Relaxed surfaces of BeP2 (C2/c)

Miller indices refer to the conventional cell with roughly a = 10.0 Å, b = 10.0 Å, c = 7.9 Å, beta = 108.5°. A slab's termination, or an adsorbate's site, needn't be the most stable one. Unless it was free, the lattice is the bulk crystal's, which may come from another functional.

A (11-1) slab (24 Be and 48 P atoms), relaxed in r2SCAN+rVV10 with the first 24 atoms held:
72
Lattice="7.0852 0 0 -1.7668 9.1951 0 0 0 28.8903" pbc="T T F"
P 2.694 1.53 12.6
P 6.167 1.55 12.612
Be 0.894 4.522 12.612
P 4.422 4.563 12.634
Be -0.902 7.699 12.673
Be 2.682 7.719 12.687
P -0.851 5.618 13.319
P 2.625 5.636 13.333
P 0.895 2.539 13.37
Be 4.424 2.58 13.407
P 0.875 8.652 13.351
P 4.447 8.68 13.37
Be 0.894 2.517 15.483
P 4.423 2.558 15.52
P -0.896 5.612 15.521
P 2.676 5.641 15.539
P 0.926 8.656 15.557
P 4.402 8.675 15.571
Be 0.869 6.574 16.203
Be 4.453 6.594 16.218
P 0.896 0.535 16.256
Be 4.424 0.576 16.278
P 6.236 3.548 16.279
P 2.624 3.567 16.29
P -0.929 5.687 6.658
P 2.696 5.657 6.657
P 4.416 8.723 6.656
Be 0.887 8.646 7.243
Be 0.869 2.621 7.336
Be 4.438 2.631 7.336
P 0.891 6.601 7.486
Be 4.42 6.724 7.512
P 0.841 0.513 7.558
P 4.459 0.528 7.58
P 2.645 3.676 7.57
P 6.205 3.708 7.558
Be 0.891 6.624 9.642
P 4.422 6.653 9.659
P 0.866 0.489 9.779
P 4.446 0.524 9.805
P 2.691 3.549 9.81
P 6.17 3.564 9.805
Be 2.631 1.463 10.434
Be 6.223 1.486 10.46
P 0.893 4.644 10.467
Be 4.424 4.688 10.492
P -0.858 7.61 10.491
P 2.63 7.633 10.503
Be 0.894 0.409 18.399
P 4.425 0.453 18.423
Be 6.18 3.611 18.431
P 0.922 6.66 18.387
P 4.409 6.683 18.399
Be 2.687 3.634 18.456
P 2.627 1.548 19.081
P 6.233 1.533 19.086
P 0.872 4.573 19.085
P 4.452 4.609 19.111
P -0.871 7.639 19.232
Be 2.66 7.668 19.248
P 2.673 1.421 21.32
P 6.199 1.389 21.332
P 0.859 4.57 21.31
P 4.476 4.584 21.332
Be -0.869 7.568 21.378
P 2.66 7.692 21.405
Be 0.88 2.466 21.555
Be 4.449 2.476 21.554
Be 2.664 5.646 21.647
P -0.865 5.57 22.234
P 0.855 8.635 22.233
P 4.48 8.606 22.233

A (130) slab (32 Be and 64 P atoms), relaxed in r2SCAN+rVV10:
96
Lattice="7.9066 0 0 -3.1556 15.1143 0 0 0 26.3169" pbc="T T F"
P 1.355 10.929 7.255
P -0.245 7.698 7.388
Be -0.473 9.836 7.442
P 4.769 0.824 7.705
P 2.528 4.403 7.705
Be -1.63 14.436 7.682
Be 0.63 3.453 7.812
P 4.962 12.747 7.757
P 0.579 1.3 7.957
P 6.069 6.484 8.217
Be 2.491 9.505 8.255
P -2.021 10.849 8.433
P 0.356 14.274 8.376
P 3.581 2.724 8.673
P 1.379 7.787 8.84
Be 6.712 0.512 8.924
P 6.832 4.512 8.893
P 1.131 12.253 8.992
P 4.363 9.525 9.321
Be 2.084 5.822 9.441
P 4.226 13.653 9.594
P 1.918 1.699 9.674
Be 5.188 3.403 9.931
Be 5.208 7.549 9.917
Be -0.448 11.048 9.902
Be -0.398 14.983 10.258
P 0.467 4.864 10.449
P 0.487 9.042 10.507
Be 2.749 12.462 10.464
P 5.953 1.509 10.647
P 3.636 6.36 10.853
P 3.543 10.572 11.094
P -2.033 13.931 11.107
Be 1.103 2.984 11.175
P -1.142 7.861 11.385
P 4.351 0.313 11.605
P 4.399 4.45 11.601
P -1.205 11.986 11.692
Be 2.069 9.321 11.994
P 7.539 1.752 12.143
P -0.397 5.939 12.155
P 1.945 13.471 12.238
P 2.774 3.247 12.505
P 2.794 7.425 12.596
P 5.111 10.81 12.643
Be -2.843 14.97 12.813
Be 5.9 4.768 13.046
Be 6.006 8.889 13.132
Be 0.328 12.37 13.185
Be 3.59 1.378 13.271
Be 1.271 6.289 13.504
P 1.223 10.45 13.674
P 3.54 13.834 13.721
P 6.717 2.899 13.812
P 4.39 7.789 14.079
P 1.98 0.207 14.162
P 1.952 4.393 14.174
Be 4.266 11.938 14.323
P -0.367 9.273 14.625
P 5.092 1.695 14.716
P 5.139 5.832 14.712
P -0.43 13.399 14.932
Be 0.481 3.161 15.141
P 0.461 7.328 15.21
P 2.792 10.688 15.223
P 2.699 14.9 15.464
P 3.537 4.636 15.67
P -2.059 12.217 15.809
P 1.117 1.281 15.868
Be 3.586 8.798 15.853
Be -1.174 6.277 16.059
Be 4.303 2.743 16.386
Be -1.124 10.211 16.415
Be 1.127 13.711 16.4
P -0.335 4.446 16.643
P 2.109 7.606 16.723
Be 7.407 0.323 16.876
P 1.971 11.735 16.996
P 5.204 9.007 17.325
P 2.658 1.633 17.424
Be 2.778 5.633 17.393
P 4.955 13.472 17.477
P 5.909 3.421 17.644
P 5.979 6.985 17.941
P 0.449 10.41 17.884
Be 3.843 11.754 18.062
P 0.265 14.776 18.1
P 1.005 4.845 18.36
Be 0.953 2.693 18.505
P 6.962 1.742 18.612
P 4.722 5.321 18.612
Be 0.058 6.823 18.635
P 1.373 8.513 18.56
Be -1.099 11.424 18.875
P -1.327 13.562 18.929
P 4.98 10.33 19.062

A (131) slab (32 Be and 64 P atoms), relaxed in r2SCAN+rVV10:
96
Lattice="9.3633 0 0 2.6521 14.3518 0 0 0 24.5776" pbc="T T F"
P 2.939 0.298 6.834
P 0.789 0.825 6.903
P 6.713 7.985 6.969
P 2.475 13.111 7.221
P 8.761 7.682 7.29
Be 6.161 6.023 7.55
P 7.525 4.467 7.555
P 6.413 1.195 7.716
P 2.98 8.363 7.709
Be 4.331 1.467 7.936
Be 4.045 11.894 7.888
P 9.093 5.752 8.079
Be 10.323 8.83 8.1
P 5.715 13.101 8.359
Be 1.649 5.173 8.645
Be 7.65 2.659 8.691
P 4.251 9.908 8.667
Be 6.23 9.068 8.824
Be 7.666 12.447 8.768
P 9.61 1.806 8.862
P 9.079 13.889 9.106
P 2.952 6.716 9.187
P 4.952 5.807 9.287
P 11.131 13.104 9.311
P 1.665 3.317 9.604
P 7.639 10.521 9.609
P 3.718 2.537 9.672
P 9.7 9.804 9.841
P 6.294 7.373 10.121
Be 0.357 0.229 10.22
Be 8.262 6.536 10.287
P 4.973 13.738 10.339
Be 4.95 4.047 10.591
Be 11.03 11.301 10.56
P 6.966 3.239 10.657
P 3.668 10.508 10.72
Be 5.771 0.03 11.081
P 3.751 0.854 11.121
P 9.687 7.976 11.098
Be 2.372 7.264 11.182
P 8.37 4.745 11.469
Be 5.066 11.957 11.518
Be 0.965 3.915 11.627
P 7.016 11.116 11.65
P 6.988 1.517 12.049
P 3.672 8.721 12.014
P 9.017 0.688 12.179
P 5.707 7.899 12.195
P 2.306 5.462 12.382
P 8.359 12.673 12.399
P 10.389 11.844 12.528
P 4.341 4.64 12.563
P 0.997 2.246 12.927
Be 7.048 9.446 12.95
Be 2.948 1.404 13.059
P 9.007 8.617 13.109
Be 5.641 6.097 13.396
P 7.689 5.385 13.48
P 4.262 12.507 13.457
Be 11.606 13.331 13.496
P 4.345 2.853 13.858
P 10.411 10.122 13.92
Be 6.346 2.06 14.018
Be 3.063 9.314 13.987
P 5.692 13.975 14.239
Be 9.115 6.825 14.291
Be 7.656 13.132 14.358
P 1.72 5.988 14.456
P 7.676 3.557 14.736
P 4.295 10.824 14.906
P 9.737 2.84 14.969
P 6.348 10.044 14.973
P 6.246 0.257 15.267
P 3.062 7.554 15.291
P 5.061 6.645 15.39
P 10.95 13.824 15.471
P 7.767 11.555 15.716
Be 0.347 0.914 15.81
Be 1.783 4.293 15.753
P 3.762 3.453 15.91
Be 6.364 8.188 15.933
Be 9.727 10.702 15.886
P 2.298 0.26 16.219
Be 7.054 4.531 16.478
P 8.283 7.609 16.498
Be 3.682 11.894 16.642
Be 3.968 1.468 16.689
P 5.033 4.998 16.868
P 10.963 12.166 16.862
Be 1.852 7.338 17.028
P 9.852 8.894 17.023
P 8.616 5.679 17.287
P 5.538 0.25 17.357
P 1.3 5.376 17.609
P 7.224 12.536 17.675
P 5.075 13.063 17.744

A (51-1) slab (48 Be and 96 P atoms), relaxed in r2SCAN+rVV10:
144
Lattice="12.7636 0 0 -4.8818 15.0446 0 0 0 25.4924" pbc="T T F"
P 4.925 2.968 6.858
P 2.385 10.549 6.894
P 0.242 2.301 7.2
P -2.132 9.804 7.23
P 2.807 13.976 7.175
P 4.606 10.145 7.251
P 7.139 2.543 7.42
P -1.841 12.05 7.68
Be 0.282 4.307 7.849
Be 4.408 6.492 7.752
P 8.518 9.511 7.958
Be 3.797 1.656 8.09
Be 4.696 13.587 8.053
Be 1.349 9.254 8.169
P 1.927 12.262 8.235
P 4.22 4.548 8.251
Be 9.025 5.779 8.299
Be 11.303 1.95 8.371
P -1.553 5.461 8.381
Be 7.187 0.59 8.484
P 1.726 1.503 8.625
P 4.595 8.339 8.553
P -0.698 8.991 8.748
P -3.493 12.738 8.708
P 7.616 4.218 8.796
P 5.047 11.674 8.832
P 2.111 4.79 9.039
Be -0.097 12.364 9.046
P 10.488 0.142 9.144
P 8.243 7.655 9.105
P 5.234 0.776 9.378
P 10.885 3.607 9.542
Be 8.498 10.946 9.494
P 2.639 8.317 9.567
Be -3.619 14.71 9.689
Be 5.736 4.347 9.831
Be -1.233 7.112 9.786
Be 3.219 11.87 9.871
Be 6.209 7.886 10.013
P 8.544 0.45 10.152
P -0.642 10.598 10.246
P 1.723 3.008 10.268
P 6.604 11.34 10.374
P 8.941 3.807 10.537
Be 2.256 6.417 10.514
P -0.219 14.006 10.461
P 7.171 14.762 10.669
P 5.205 2.493 10.796
P 9.655 7.348 10.781
P 2.704 10.073 10.907
Be -0.345 3.267 11.027
P -2.697 10.794 11.047
P 5.697 6.051 11.107
P 3.163 13.591 11.161
P 0.264 6.704 11.308
P -2.236 14.2 11.339
P 6.143 9.479 11.434
Be 8.588 1.957 11.583
Be 3.297 2.642 11.705
Be 9.045 5.576 11.821
Be 0.769 10.138 11.819
Be 6.58 13.023 11.759
P 3.716 6.199 12.046
Be 1.206 13.786 12.049
P 12.077 1.421 12.116
P 9.597 8.989 12.232
P 6.632 2.206 12.436
P -0.258 4.887 12.438
P 4.193 9.66 12.451
Be -2.635 12.38 12.479
P 2.71 0.861 12.744
P 7.118 5.672 12.749
P 4.692 13.25 12.69
P 0.254 8.328 12.803
Be 7.581 9.198 13.014
P 0.752 11.918 13.041
P 10.086 1.647 13.054
P 3.196 4.327 13.056
P 8.113 12.589 13.26
P 6.112 0.335 13.447
P 10.515 5.112 13.376
Be 3.74 7.792 13.444
Be 0.782 0.957 13.672
Be -1.634 8.555 13.734
Be 4.177 11.44 13.673
Be 6.531 3.892 13.788
Be 1.24 4.576 13.91
P -1.197 12.099 14.058
P 7.182 7.378 14.153
P 4.682 14.874 14.185
P 1.783 7.987 14.331
P 4.131 0.482 14.386
P 7.643 10.784 14.445
Be 10.173 3.266 14.465
P 2.242 11.505 14.586
P 4.623 4.041 14.696
P 8.055 14.23 14.711
P 10.539 6.816 14.823
Be 7.572 0.117 14.979
P 0.887 2.727 14.956
P 5.165 7.572 15.031
P -1.658 10.238 15.118
P 8.105 3.526 15.224
P 5.588 10.98 15.247
P 1.284 6.083 15.341
Be -1.263 13.692 15.479
Be 1.727 9.708 15.621
Be 4.092 2.187 15.662
Be 6.179 14.466 15.707
Be 8.565 6.868 15.803
P 2.307 13.261 15.926
P 11.706 2.927 15.95
Be 9.211 10.632 15.998
P 4.594 5.757 16.114
P -0.66 6.392 16.349
Be 5.043 9.214 16.447
P -3.297 13.923 16.387
P 7.717 1.743 16.454
P 2.212 2.315 16.697
P -0.101 9.904 16.66
P 5.644 12.587 16.744
P 8.439 8.84 16.784
P 8.101 5.031 16.868
P 0.351 13.239 16.939
Be 2.641 5.943 17.008
P 11.381 1.073 17.111
Be -1.475 4.583 17.121
Be 0.803 0.754 17.194
P 5.608 1.986 17.241
P 3.019 9.316 17.257
Be 3.597 12.325 17.323
Be 6.031 4.877 17.402
Be 0.249 7.991 17.439
P -3.572 12.067 17.534
Be 9.546 2.227 17.643
Be 5.42 0.041 17.741
P 6.787 9.528 17.812
P 2.689 3.991 18.072
P 0.34 11.433 18.242
P 9.586 4.232 18.293
P 2.139 7.602 18.317
P 7.078 11.774 18.262
P 4.902 3.565 18.634
P 2.56 11.029 18.599

A (11-2) slab (24 Be and 48 P atoms), relaxed in r2SCAN+rVV10:
72
Lattice="7.0852 0 0 -1.7664 14.4952 0 0 0 24.2575" pbc="T T F"
P -0.226 10.43 6.89
P 2.059 10.463 6.957
P 4.33 6.994 7.395
Be -0.777 12.375 7.474
Be 2.619 12.416 7.503
P 1.626 4.775 7.58
Be 3.71 5.033 7.836
Be 0.854 6.636 7.899
P 6.201 0.948 8.091
P 4.48 13.239 8.068
P 0.898 13.413 8.108
P 2.705 1.057 8.166
P 6.112 7.395 8.646
P 2.654 7.449 8.763
P -0.817 9.584 8.816
P 2.567 9.68 8.909
P 0.877 1.605 9.213
Be 4.476 1.633 9.247
Be 0.94 3.778 9.329
P 4.423 3.781 9.406
Be 4.476 10.225 9.784
Be 0.829 10.195 9.992
P 0.909 12.377 10.123
P 4.408 12.365 10.119
P 6.251 4.464 10.431
P 2.641 4.439 10.566
Be 6.13 6.612 10.683
Be 2.681 6.617 10.764
P -0.883 13.125 11.142
Be 0.873 0.78 11.209
P 4.463 0.77 11.216
Be 2.663 13.127 11.173
P 0.834 7.24 11.677
P 4.434 7.215 11.801
P 4.402 9.418 11.874
P 0.903 9.418 11.968
P 2.648 1.384 12.29
P 6.235 1.384 12.383
P 6.203 3.587 12.456
P 2.717 3.563 12.581
P -0.912 10.032 13.041
Be 2.678 10.022 13.049
Be -0.878 12.17 13.085
P 2.668 12.172 13.115
Be 0.87 4.185 13.493
Be 4.506 4.191 13.574
P 0.911 6.364 13.691
P 4.386 6.338 13.827
P 0.876 12.92 14.134
P 4.462 12.932 14.139
Be 2.722 0.607 14.266
Be 6.16 0.577 14.474
Be 2.611 7.025 14.929
P 6.213 7.022 14.852
Be -0.925 9.169 15.011
P 2.674 9.197 15.045
P 0.984 1.122 15.348
P 4.368 1.218 15.441
P 0.897 3.353 15.494
P 4.524 3.407 15.611
P 0.847 9.746 16.091
P 0.887 11.885 16.149
P 4.436 9.855 16.166
P 4.39 12.058 16.189
Be 2.697 4.166 16.358
Be -0.159 5.77 16.421
P 1.925 6.027 16.678
Be -0.834 12.881 16.754
Be 2.562 12.922 16.784
P 6.306 3.809 16.862
P 1.492 0.339 17.3
P 3.777 0.373 17.368

A (510) slab (48 Be and 96 P atoms), relaxed in r2SCAN+rVV10 with the first 52 atoms held:
144
Lattice="7.9066 0 0 1.5837 25.4963 0 0 0 24.8304" pbc="T T F"
P 4.346 3.374 10.511
P 5.175 16.179 10.538
P 5.951 7.251 10.556
P 6.717 20.024 10.583
Be 2.029 6.019 10.817
P 2.764 18.764 10.822
Be 3.488 9.856 10.928
P 4.325 22.617 10.917
Be 8.248 21.376 11.125
Be 7.441 8.663 11.155
P 1.222 12.481 11.24
P 1.977 25.177 11.212
P 5.101 11.243 11.398
P 5.93 24.043 11.427
Be 5.982 2.348 11.513
Be 6.788 15.061 11.484
P 1.997 1.107 11.722
Be 2.835 13.868 11.71
P 3.559 4.96 11.816
Be 4.294 17.705 11.822
P 7.512 3.7 12.055
P 1.148 7.545 12.1
P 8.279 16.473 12.083
P 1.977 20.35 12.128
P 5.175 6.335 12.406
P 5.93 19.027 12.379
P 7.534 22.903 12.424
P 6.717 10.18 12.451
P 2.764 8.92 12.69
Be 3.612 21.672 12.685
Be 3.488 0.012 12.796
P 4.325 12.773 12.785
Be 8.248 11.532 12.993
Be 9.025 24.315 13.023
P 1.222 2.637 13.108
P 1.977 15.333 13.08
P 5.101 1.399 13.266
P 5.93 14.199 13.295
Be 6.788 5.217 13.352
Be 7.566 18.001 13.381
Be 2.835 4.024 13.578
P 3.581 16.759 13.59
Be 4.294 7.861 13.69
P 5.143 20.612 13.684
P 9.096 19.352 13.923
P 8.279 6.629 13.95
P 1.977 10.506 13.996
P 2.732 23.198 13.968
P 5.93 9.183 14.247
P 6.717 0.336 14.319
P 7.534 13.059 14.292
P 6.759 21.987 14.274
P 4.654 14.616 6.757
P 3.869 1.83 6.903
P 8.417 12.306 7.114
P 3.205 16.264 7.193
Be 2.662 3.484 7.564
P 3.657 5.367 7.553
P 7.197 7.132 7.584
Be 6.395 15.275 7.719
P 8.77 19.087 7.702
Be 5.619 2.547 7.759
P 4.311 17.991 7.791
Be 1.738 24.91 7.859
Be 6.023 8.785 7.976
P 1.923 20.833 7.95
P 3.843 24.311 7.958
P 7.786 23.611 8.11
P 7 10.845 8.228
Be 5.673 22.992 8.217
Be 1.072 7.861 8.269
Be 2.319 12.215 8.254
P 8.188 14.249 8.315
P 7.463 1.526 8.357
P 4.236 13.273 8.521
P 3.526 0.525 8.641
P 5.229 4.406 8.736
P 6.047 17.094 8.705
P 1.116 3.031 8.913
P 2.822 6.884 8.948
Be 1.936 15.72 8.884
Be 3.514 19.679 8.967
Be 6.74 5.807 9.199
Be 7.462 18.554 9.289
P 8.369 9.565 9.399
P 9.07 22.346 9.402
P 4.389 8.4 9.484
P 5.134 21.17 9.455
Be 5.926 12.154 9.582
Be 6.782 24.918 9.579
Be 2.848 23.696 9.823
P 2.038 10.968 9.906
Be 2.693 2.014 9.954
P 3.548 14.797 9.954
P 0.394 4.671 10.216
P 7.45 13.5 10.228
P 1.17 17.364 10.187
P 6.662 0.803 10.276
Be 3.589 11.864 14.634
P 4.391 2.933 14.669
Be 5.15 15.653 14.663
P 4.315 24.571 14.684
Be 0.387 1.701 14.813
P 1.99 5.507 14.89
Be 1.16 14.554 14.884
P 2.777 18.303 14.887
P 6.022 4.314 15.218
P 6.796 16.997 15.183
Be 7.454 8.086 15.332
Be 4.322 19.608 15.315
Be 8.317 20.868 15.294
P 3.605 6.929 15.477
P 5.099 10.704 15.605
Be 5.886 23.446 15.582
P 1.985 0.795 15.908
P 1.206 9.469 15.857
P 2.776 13.569 15.918
P 2.024 22.282 15.913
P 6.726 12.069 16.127
P 7.46 24.794 16.074
P 7.673 3.188 16.196
P 8.449 16.029 16.329
P 5.584 18.342 16.411
Be 3.726 2.083 16.544
Be 1.477 4.393 16.593
P 4.507 14.895 16.552
Be 2.319 17.157 16.571
Be 4.874 5.479 16.656
Be 0.712 11.348 16.725
P 5.988 7.345 16.839
Be 9.354 24.16 16.798
Be 4.714 9.022 16.887
P 3.504 20.918 16.86
P 2.748 8.317 16.951
P 5.467 21.766 16.978
Be 6.223 13.851 17.122
P 6.868 20.108 17.116
P 3.372 4.046 17.345
P 5.235 0.806 17.488
P 1.642 12.983 17.682
P 4.159 16.828 17.66
P 0.864 0.232 17.774
P 7.129 1.829 17.913
P 7.969 14.645 17.993

A (21-1) slab (40 Be and 80 P atoms), relaxed in r2SCAN+rVV10:
120
Lattice="12.7636 0 0 4.9299 13.7451 0 0 0 24.2011" pbc="T T F"
P 3.24 1.323 7.03
P 11.104 6.208 7.149
P 7.882 7.922 7.156
P 10.554 12.305 7.328
P 12.109 8.071 7.376
Be 7.21 13.294 7.545
P 9.487 0.305 7.618
Be 5.139 0.638 7.649
P 14.191 7.524 7.567
Be 11.511 0.845 7.682
P 5.283 4.945 7.729
P 14.355 5.462 7.694
Be 6.191 6.839 7.958
P 9.131 6.371 8.113
P 4.655 10.92 8.071
P 5.167 13.069 8.091
P 8.6 11.885 8.235
Be 14.039 12.09 8.25
Be 12.397 4.931 8.282
P 11.989 2.847 8.478
Be 8.603 4.276 8.544
Be 3.352 4.569 8.586
P 8.011 9.759 8.666
P 12.035 11.486 8.739
P 2.769 2.472 8.852
Be 11.585 9.419 9.046
P 6.586 3.872 9.065
P 15.479 10.719 9.091
P 6.086 1.697 9.259
Be 14.983 8.614 9.34
P 10.062 3.057 9.514
Be 6.011 9.987 9.504
P 9.484 0.937 9.713
P 5.608 7.88 9.707
Be 0.82 2.187 9.822
P 9.669 9.067 9.922
P 0.272 0.165 10.132
Be 9.129 7.066 10.167
P 13.019 8.312 10.242
P 4.135 1.473 10.283
Be 8.609 12.985 10.257
P 12.535 6.138 10.371
Be 7.516 0.769 10.58
P 3.164 5.433 10.644
P 3.635 7.565 10.571
P 12.07 12.375 10.776
P 7.115 6.808 10.92
Be 15.988 13.708 10.922
Be 6.606 4.739 11.101
P 15.456 11.637 11.112
P 10.554 5.973 11.303
P 6.717 12.886 11.323
Be 10.145 3.87 11.496
P 6.105 10.792 11.454
P 10.052 12.158 11.62
Be 14.011 5.267 11.664
P 13.564 3.15 11.78
P 4.684 4.501 11.914
P 9.577 10.024 11.899
Be 13.527 11.303 11.977
Be 4.166 2.442 12.224
P 8.117 3.721 12.302
P 13.01 9.244 12.287
P 4.13 10.595 12.421
Be 3.683 8.478 12.537
P 7.642 1.587 12.581
P 11.588 2.953 12.747
Be 7.548 9.875 12.705
P 10.977 0.859 12.878
P 7.139 7.772 12.899
P 2.238 2.108 13.089
Be 11.088 9.006 13.1
Be 1.706 0.038 13.279
P 10.579 6.937 13.281
P 5.623 1.37 13.425
P 14.058 6.18 13.631
P 14.529 8.313 13.557
Be 10.178 12.976 13.621
P 5.159 7.607 13.83
Be 9.084 0.76 13.944
P 13.558 12.272 13.918
P 4.674 5.433 13.959
Be 8.564 6.679 14.034
P 17.421 13.58 14.069
P 8.025 4.678 14.279
Be 16.873 11.558 14.379
P 12.085 5.865 14.494
P 8.209 12.809 14.488
Be 11.683 3.758 14.698
P 7.632 10.688 14.687
Be 2.71 5.131 14.861
P 11.607 12.048 14.942
P 2.215 3.026 15.111
P 11.108 9.873 15.136
Be 6.109 4.326 15.155
P 14.924 11.273 15.349
P 5.658 2.259 15.462
P 9.682 3.986 15.535
Be 14.342 9.176 15.615
Be 9.09 9.469 15.657
P 5.704 10.898 15.723
Be 5.296 8.814 15.92
Be 3.655 1.655 15.951
P 9.093 1.86 15.966
P 12.526 0.676 16.11
P 13.038 2.825 16.13
P 8.562 7.374 16.088
Be 11.503 6.906 16.243
P 3.338 8.283 16.507
P 12.41 8.8 16.472
Be 6.183 12.9 16.519
P 3.503 6.221 16.634
Be 12.554 13.107 16.552
P 8.207 13.44 16.583
Be 10.483 0.451 16.657
P 5.584 5.674 16.825
P 7.14 1.44 16.874
P 9.811 5.823 17.045
P 6.589 7.537 17.052
P 14.453 12.422 17.171
